Relaxed point defects in CdZn2Se3 (Cc)

Each is one defect in a periodic cell, named by the atoms that it adds and removes. Nearby atoms may have rearranged, and its site needn't be the most stable one. Unless it was free, the lattice is the bulk crystal's, which may come from another functional.

One Zn vacancy (Cd10Se30Zn19, net moment 0.9 μB), relaxed in r2SCAN+rVV10:
59
Lattice="-9.4057 0 6.659 -8.3038 -6.1577 -6.6819 16.6077 0 13.3639" pbc="T T T"
Zn -5.898 -5.142 -3.349
Se -10.669 -4.993 -2.618
Se -3.582 -5.002 -2.608
Cd -3.547 -5.09 0.016
Cd -10.664 -4.991 0.034
Zn -7.115 -3.073 -0.013
Se -1.215 -1.155 0.743
Se -15.216 -5.158 0.858
Se -8.142 -5.142 0.865
Se -1.052 -5.147 0.875
Se -4.798 -2.927 0.862
Zn -11.791 -3.019 3.226
Zn -1.156 -5.187 3.344
Zn -8.22 -5.125 3.32
Zn -4.692 -3.029 3.328
Zn 2.397 -3.014 3.326
Cd -1.154 -1.068 3.38
Se -5.901 -5.012 4.079
Se 1.178 -4.99 4.061
Se -9.493 -3.207 4.173
Se -2.398 -3.23 4.208
Se 4.688 -3.201 4.213
Se -5.793 -1.004 4.172
Se 1.342 -1.003 4.243
Zn -9.391 -3.126 6.633
Zn -5.856 -1.024 6.634
Cd 1.171 -5.182 6.699
Cd -5.754 -5.091 6.725
Zn -2.356 -3.196 6.699
Zn 4.753 -3.123 6.674
Zn 1.232 -1.024 6.707
Se -3.527 -1.137 7.356
Se -3.294 -5.255 7.519
Se -0.02 -2.957 7.535
Se -7.099 -2.942 7.524
Se 7.059 -2.943 7.541
Se 3.556 -1.148 7.468
Se 3.687 -5.15 7.553
Zn -3.479 -5.109 9.915
Zn 3.615 -5.128 10.014
Zn 0.089 -3.031 9.993
Zn 7.15 -2.978 10.016
Cd -3.469 -1.059 9.979
Cd 10.706 -1.06 10.026
Cd 3.724 -1.063 10.126
Se -1.153 -5.007 10.718
Se 2.377 -3.208 10.902
Se 9.459 -3.227 10.877
Se -0.986 -1.005 10.875
Se 13.194 -0.99 10.9
Se 6.181 -1.009 11.016
Cd -1.09 -5.099 13.34
Zn -1.088 -1.02 13.331
Zn 13.072 -1.013 13.346
Zn 2.524 -3.133 13.385
Se 8.128 -1.178 13.951
Se 1.233 -1.148 14.059
Se 4.784 -2.812 14.185
Cd 8.335 -1.064 16.556
